Relaxed point defects in Bi12SnO20 (I23)

Each is one defect in a periodic cell, named by the atoms that it adds and removes. Nearby atoms may have rearranged, and its site needn't be the most stable one. Unless it was free, the lattice is the bulk crystal's, which may come from another functional.

Mn in place of one Sn atom (Bi24MnO40Sn, charge +3), loosely relaxed in HSE06:
66
Lattice="0 0 -10.2597 0 10.2597 0 10.2597 0 0" pbc="T T T"
Mn 0.001 -0.001 -10.258
O 6.489 2.621 -10.19
O 3.769 7.644 -10.189
Bi 1.853 3.357 -9.987
Bi 8.405 6.903 -9.993
O 9.338 0.924 -9.348
O 0.915 9.343 -9.332
O 2.514 5.08 -8.911
O 7.75 5.177 -8.914
Bi 3.357 0.275 -8.407
Bi 5.334 3.329 -8.417
Bi 4.925 6.936 -8.419
Bi 6.905 9.988 -8.407
O 2.064 2.064 -8.198
O 8.2 8.199 -8.202
O 5.08 1.351 -7.746
O 5.181 8.913 -7.747
O 10.19 3.766 -7.649
O 0.074 6.491 -7.644
O 7.117 3.147 -7.116
O 3.146 7.117 -7.114
Bi 0.275 1.854 -6.905
Bi 8.425 4.924 -6.938
Bi 1.844 5.337 -6.934
Bi 9.99 8.404 -6.905
O 7.645 0.074 -6.494
O 2.615 10.189 -6.495
O 3.998 3.998 -6.264
O 6.268 6.273 -6.267
Bi 6.935 1.844 -5.338
Bi 3.326 8.424 -5.336
O 1.35 2.513 -5.181
O 8.911 7.747 -5.179
O 8.915 2.511 -5.082
Sn 5.135 5.135 -5.128
O 1.347 7.75 -5.086
Bi 3.33 1.846 -4.926
Bi 6.931 8.417 -4.929
O 6.275 3.996 -3.995
O 3.995 6.268 -3.989
O 2.62 0.075 -3.771
O 7.646 10.186 -3.769
Bi 9.99 1.855 -3.356
Bi 0.269 8.405 -3.358
Bi 1.843 4.923 -3.325
Bi 8.418 5.334 -3.329
O 7.111 7.111 -3.15
O 3.148 3.146 -3.145
O 0.076 3.766 -2.614
O 10.186 6.494 -2.614
O 5.178 1.348 -2.513
O 5.083 8.911 -2.516
O 8.199 2.059 -2.062
O 2.06 8.201 -2.063
Bi 6.904 0.269 -1.858
Bi 3.358 9.99 -1.859
Bi 4.927 3.325 -1.837
Bi 5.332 6.932 -1.844
O 7.747 5.082 -1.351
O 2.512 5.182 -1.347
O 0.924 0.913 -0.917
O 9.346 9.339 -0.919
Bi 8.405 3.356 -0.273
Bi 1.854 6.907 -0.273
O 3.768 2.617 -0.071
O 6.491 7.643 -0.074

Mn in place of one Sn atom (Bi24MnO40Sn, charge +2, atomic moments summing to 0.9 μB), relaxed in HSE06:
66
Lattice="0 0 -10.2597 0 10.2597 0 10.2597 0 0" pbc="T T T"
O 6.491 2.624 -10.184
O 3.765 7.644 -10.181
Bi 1.838 3.334 -10.003
Bi 8.42 6.926 -10.006
O 9.31 0.944 -9.327
O 0.942 9.321 -9.313
O 2.503 5.066 -8.91
O 7.76 5.191 -8.912
Bi 3.333 0.258 -8.422
Bi 5.326 3.323 -8.417
Bi 4.933 6.942 -8.419
Bi 6.929 10.004 -8.419
O 2.06 2.06 -8.201
O 8.201 8.201 -8.203
O 5.065 1.353 -7.758
O 5.194 8.911 -7.758
O 10.182 3.762 -7.646
O 0.08 6.493 -7.641
O 7.11 3.152 -7.11
O 3.15 7.109 -7.109
Bi 0.259 1.839 -6.926
Bi 8.425 4.931 -6.944
Bi 1.843 5.328 -6.941
Bi 10.004 8.417 -6.924
O 7.645 0.083 -6.497
O 2.615 10.182 -6.499
O 3.998 4 -6.261
O 6.269 6.272 -6.263
Bi 6.943 1.842 -5.329
Bi 3.32 8.425 -5.329
O 1.351 2.502 -5.194
O 8.91 7.757 -5.19
O 8.914 2.503 -5.069
Sn 5.135 5.135 -5.128
O 1.349 7.761 -5.072
Bi 3.323 1.843 -4.935
Bi 6.938 8.419 -4.936
O 6.275 3.999 -3.996
O 3.997 6.267 -3.99
O 2.622 0.08 -3.769
O 7.644 10.179 -3.766
Bi 10.005 1.841 -3.335
Bi 1.843 4.931 -3.317
Bi 8.419 5.328 -3.322
Bi 0.255 8.418 -3.337
O 3.152 3.15 -3.151
O 7.107 7.106 -3.155
O 0.083 3.764 -2.615
O 10.18 6.497 -2.617
O 5.193 1.351 -2.501
O 5.07 8.908 -2.505
O 8.201 2.059 -2.061
O 2.059 8.201 -2.061
Bi 6.928 0.255 -1.844
Bi 4.934 3.319 -1.837
Bi 5.326 6.938 -1.844
Bi 3.335 10.004 -1.845
O 7.756 5.07 -1.352
O 2.504 5.194 -1.348
O 0.953 0.937 -0.942
O 9.318 9.318 -0.943
Bi 8.419 3.335 -0.258
Bi 1.84 6.928 -0.258
O 3.764 2.618 -0.078
O 6.495 7.641 -0.08
Mn 0.001 0.001 -0.001

Mn in place of one Sn atom (Bi24MnO40Sn, charge +1, atomic moments summing to 1.9 μB), relaxed in HSE06:
66
Lattice="0 0 -10.2597 0 10.2597 0 10.2597 0 0" pbc="T T T"
O 6.497 2.618 -10.167
O 3.762 7.647 -10.161
Bi 1.817 3.299 -10.036
Bi 8.442 6.962 -10.034
O 9.283 0.97 -9.289
O 0.981 9.289 -9.287
O 2.492 5.039 -8.91
O 7.769 5.215 -8.912
Bi 3.298 0.227 -8.443
Bi 5.308 3.312 -8.418
Bi 4.951 6.949 -8.416
Bi 6.96 10.033 -8.438
O 2.034 2.034 -8.228
O 8.225 8.224 -8.224
O 5.039 1.352 -7.767
O 5.219 8.91 -7.763
O 10.161 3.754 -7.653
O 0.098 6.5 -7.646
O 7.091 3.168 -7.095
O 3.168 7.09 -7.092
Bi 0.226 1.817 -6.962
Bi 8.422 4.946 -6.951
Bi 10.036 8.436 -6.954
Bi 1.843 5.31 -6.949
O 7.648 0.102 -6.502
O 2.61 10.161 -6.506
O 4 4 -6.262
O 6.267 6.27 -6.263
Bi 6.949 1.845 -5.313
Bi 3.311 8.421 -5.314
O 1.351 2.492 -5.222
O 8.909 7.766 -5.213
Sn 5.134 5.134 -5.128
Bi 3.314 1.844 -4.952
O 8.913 2.495 -5.046
O 1.347 7.77 -5.047
Bi 6.945 8.419 -4.948
O 6.271 4 -3.996
O 3.998 6.267 -3.992
O 2.617 0.099 -3.762
O 7.648 10.162 -3.758
Bi 10.034 1.824 -3.301
Bi 1.845 4.949 -3.311
Bi 8.419 5.316 -3.315
Bi 0.226 8.441 -3.297
O 3.17 3.168 -3.171
O 7.092 7.093 -3.169
O 0.103 3.759 -2.611
O 10.161 6.505 -2.61
O 5.217 1.35 -2.495
O 5.047 8.909 -2.496
O 8.224 2.038 -2.038
O 2.038 8.224 -2.037
Bi 6.96 0.228 -1.822
Bi 4.949 3.311 -1.839
Bi 5.314 6.947 -1.842
Bi 3.305 10.034 -1.825
O 7.765 5.046 -1.354
O 2.496 5.218 -1.349
O 0.973 0.975 -0.978
O 9.294 9.28 -0.975
Bi 8.437 3.306 -0.227
Bi 1.824 6.961 -0.227
O 3.756 2.612 -0.099
O 6.504 7.648 -0.097
Mn 0.003 0 0

Mn in place of one Sn atom (Bi24MnO40Sn, atomic moments summing to 2.9 μB), loosely relaxed in HSE06:
66
Lattice="0 0 -10.2597 0 10.2597 0 10.2597 0 0" pbc="T T T"
O 3.753 7.657 -10.152
O 6.513 2.603 -10.141
Bi 1.79 3.261 -10.071
Bi 8.472 7.005 -10.083
O 0.994 9.155 -9.316
O 9.354 1.158 -9.232
O 2.498 5.041 -8.906
O 7.761 5.219 -8.91
Bi 3.276 0.209 -8.458
Bi 5.309 3.312 -8.42
Bi 4.952 6.957 -8.428
Bi 6.983 10.067 -8.448
O 8.254 8.263 -8.258
O 2.021 2.02 -8.238
O 5.025 1.349 -7.787
O 5.24 8.922 -7.797
O 10.159 3.774 -7.643
O 0.105 6.501 -7.644
O 7.076 3.177 -7.07
O 3.184 7.09 -7.082
Bi 0.182 1.809 -7.025
Bi 8.414 4.971 -6.961
Bi 1.845 5.297 -6.958
Bi 10.066 8.444 -6.97
O 7.643 0.12 -6.503
O 2.606 10.145 -6.516
O 4.002 3.994 -6.26
O 6.258 6.274 -6.264
Bi 6.947 1.849 -5.292
Bi 3.286 8.417 -5.297
O 1.338 2.484 -5.227
O 8.895 7.769 -5.244
Sn 5.13 5.134 -5.129
Bi 3.293 1.852 -4.965
O 8.901 2.489 -5.012
O 1.331 7.784 -5.035
Bi 6.941 8.409 -4.97
O 6.262 3.994 -3.996
O 4 6.271 -3.994
O 2.611 0.119 -3.75
O 7.643 10.139 -3.757
Bi 10.069 1.817 -3.286
Bi 1.843 4.965 -3.305
Bi 8.408 5.286 -3.314
O 3.186 3.173 -3.179
O 7.072 7.076 -3.197
Bi 0.173 8.448 -3.234
O 0.108 3.761 -2.615
O 10.154 6.482 -2.623
O 5.236 1.338 -2.464
O 5.03 8.908 -2.482
O 8.258 1.994 -2.002
O 2.014 8.244 -2.021
Bi 6.985 0.19 -1.813
Bi 4.952 3.302 -1.83
Bi 5.309 6.945 -1.844
Bi 3.283 10.052 -1.81
O 7.755 5.035 -1.364
O 2.498 5.225 -1.357
O 9.326 9.091 -1.013
O 1.009 1.122 -0.93
Bi 8.464 3.28 -0.186
Bi 1.796 6.99 -0.192
O 3.751 2.603 -0.106
O 6.514 7.661 -0.126
Mn 0.007 0.004 0.001

Mn in place of one Sn atom (Bi24MnO40Sn, charge -1, atomic moments summing to 3.8 μB), loosely relaxed in HSE06:
66
Lattice="0 0 -10.2597 0 10.2597 0 10.2597 0 0" pbc="T T T"
Mn 0.012 0.014 -10.255
O 6.521 2.596 -10.125
Bi 1.774 3.247 -10.113
Bi 8.486 7.02 -10.104
O 3.747 7.66 -10.114
O 9.389 1.22 -9.107
O 0.959 9.1 -9.078
O 2.47 5.025 -8.91
O 7.785 5.235 -8.913
Bi 3.218 0.151 -8.462
Bi 5.286 3.285 -8.423
Bi 4.97 6.942 -8.413
Bi 6.979 10.082 -8.446
O 1.996 1.979 -8.284
O 8.274 8.285 -8.287
O 4.999 1.323 -7.817
O 5.267 8.901 -7.789
O 10.16 3.776 -7.641
O 0.106 6.494 -7.643
Bi 0.14 1.787 -7.053
O 7.048 3.189 -7.079
O 3.216 7.062 -7.075
Bi 8.425 4.972 -6.962
Bi 1.829 5.285 -6.958
Bi 10.12 8.471 -7.02
O 7.635 0.127 -6.503
O 2.613 10.134 -6.501
O 4.009 3.991 -6.268
O 6.25 6.268 -6.269
Bi 6.964 1.866 -5.282
Bi 3.291 8.4 -5.28
O 1.365 2.524 -5.224
O 8.885 7.731 -5.23
Sn 5.127 5.131 -5.128
Bi 3.295 1.867 -4.986
O 8.891 2.529 -5.032
O 1.36 7.741 -5.045
Bi 6.959 8.398 -4.98
O 6.255 3.996 -3.992
O 4.01 6.269 -3.984
O 2.625 0.124 -3.763
O 7.643 10.131 -3.758
Bi 1.832 4.978 -3.3
Bi 8.422 5.289 -3.311
Bi 10.121 1.793 -3.229
O 3.215 3.197 -3.189
O 7.048 7.067 -3.19
Bi 0.139 8.475 -3.201
O 0.107 3.773 -2.619
O 10.151 6.489 -2.618
O 5.261 1.34 -2.457
O 5.005 8.917 -2.461
O 8.269 1.979 -1.98
O 1.996 8.281 -1.976
Bi 7.008 0.17 -1.81
Bi 4.969 3.304 -1.842
Bi 5.297 6.957 -1.841
Bi 3.259 10.095 -1.813
O 7.772 5.026 -1.363
O 2.468 5.238 -1.346
O 0.927 1.192 -1.17
O 9.368 9.059 -1.155
Bi 8.477 3.263 -0.164
O 3.735 2.598 -0.147
Bi 1.785 7.015 -0.146
O 6.526 7.67 -0.144

Mn in place of one Sn atom (Bi24MnO40Sn, charge -2, atomic moments summing to 4.7 μB), relaxed in HSE06:
66
Lattice="0 0 -10.2597 0 10.2597 0 10.2597 0 0" pbc="T T T"
Mn 0.003 0.006 -10.257
Bi 1.778 3.193 -10.178
Bi 8.479 7.063 -10.17
O 6.498 2.62 -10.129
O 3.765 7.641 -10.12
O 9.068 1.22 -9.046
O 1.206 9.064 -9.042
O 2.481 5.004 -8.905
O 7.779 5.254 -8.905
Bi 3.194 0.086 -8.482
Bi 7.039 10.164 -8.472
O 1.908 1.907 -8.353
Bi 5.266 3.294 -8.412
Bi 4.995 6.956 -8.407
O 8.348 8.349 -8.346
O 5.003 1.355 -7.781
O 5.269 8.897 -7.772
O 10.125 3.762 -7.647
O 0.137 6.499 -7.645
Bi 0.081 1.778 -7.07
Bi 10.171 8.476 -7.051
O 7.041 3.22 -7.041
Bi 8.411 4.995 -6.961
Bi 1.849 5.264 -6.963
O 3.223 7.04 -7.04
O 7.637 0.141 -6.495
O 2.619 10.123 -6.499
O 4 3.998 -6.262
O 6.265 6.263 -6.262
Bi 6.959 1.857 -5.264
O 1.354 2.48 -5.251
Bi 3.301 8.409 -5.265
O 8.902 7.777 -5.247
Sn 5.131 5.131 -5.132
Bi 3.295 1.852 -4.997
O 8.9 2.487 -4.998
O 1.358 7.779 -5.004
Bi 6.961 8.409 -4.991
O 6.264 4.001 -3.998
O 4.003 6.265 -3.997
O 2.621 0.133 -3.764
O 7.642 10.123 -3.76
Bi 1.854 4.994 -3.307
Bi 8.409 5.27 -3.308
Bi 10.169 1.79 -3.219
O 3.222 3.222 -3.219
O 7.043 7.043 -3.217
Bi 0.093 8.477 -3.21
O 0.143 3.765 -2.618
O 10.122 6.5 -2.617
O 5.259 1.357 -2.487
O 5.003 8.897 -2.492
O 8.347 1.915 -1.915
Bi 4.996 3.298 -1.851
Bi 5.27 6.958 -1.854
O 1.916 8.347 -1.915
Bi 7.056 0.096 -1.78
Bi 3.218 10.163 -1.786
O 7.773 5.007 -1.367
O 2.487 5.265 -1.364
O 1.213 1.212 -1.198
O 9.06 9.061 -1.194
O 3.764 2.618 -0.135
Bi 8.476 3.219 -0.096
Bi 1.789 7.042 -0.098
O 6.498 7.643 -0.139

Mn in place of one Sn atom (Bi24MnO40Sn, charge -3, atomic moments summing to 4.1 μB), loosely relaxed in HSE06:
66
Lattice="0 0 -10.2597 0 10.2597 0 10.2597 0 0" pbc="T T T"
Mn 0.01 0.01 -10.252
Bi 1.771 3.182 -10.19
Bi 8.482 7.062 -10.173
O 6.502 2.61 -10.122
O 3.758 7.647 -10.11
O 9.094 1.213 -9.023
O 1.223 9.08 -9.043
O 2.505 5.01 -8.907
O 7.768 5.281 -8.902
Bi 3.192 0.057 -8.498
Bi 7.022 10.166 -8.488
O 1.902 1.893 -8.367
Bi 5.254 3.293 -8.417
Bi 4.994 6.935 -8.405
O 8.361 8.355 -8.362
O 5.018 1.351 -7.765
O 5.286 8.884 -7.768
O 10.115 3.762 -7.654
O 0.15 6.503 -7.647
Bi 0.071 1.764 -7.078
O 7.032 3.238 -7.03
Bi 8.413 4.998 -6.959
Bi 1.844 5.249 -6.965
O 3.238 7.022 -7.018
Bi 10.166 8.482 -7.031
O 7.655 0.153 -6.499
O 2.59 10.117 -6.495
O 4 4.005 -6.269
O 6.255 6.273 -6.262
Bi 6.948 1.851 -5.27
O 8.89 7.753 -5.267
Bi 3.293 8.419 -5.262
O 1.354 2.52 -5.246
Sn 5.129 5.133 -5.136
Bi 3.285 1.844 -4.999
O 8.884 2.512 -4.972
O 1.358 7.763 -4.998
Bi 6.958 8.424 -4.991
O 6.271 4.016 -4.003
O 4.015 6.255 -3.98
O 2.596 0.149 -3.759
O 7.685 10.122 -3.765
Bi 1.848 4.99 -3.324
Bi 8.414 5.265 -3.32
Bi 10.163 1.776 -3.236
O 3.231 3.23 -3.227
O 7.048 7.044 -3.218
Bi 0.079 8.484 -3.205
O 0.146 3.761 -2.614
O 10.121 6.497 -2.599
O 5.278 1.362 -2.489
O 4.979 8.883 -2.501
O 8.359 1.893 -1.893
O 1.901 8.363 -1.903
Bi 7.049 0.077 -1.773
Bi 5.001 3.308 -1.849
Bi 5.274 6.94 -1.849
Bi 3.233 10.161 -1.778
O 7.744 4.974 -1.382
O 2.501 5.29 -1.382
O 1.21 1.23 -1.184
O 9.07 9.066 -1.199
O 3.764 2.608 -0.137
Bi 8.472 3.235 -0.11
Bi 1.783 7.021 -0.105
O 6.504 7.679 -0.144
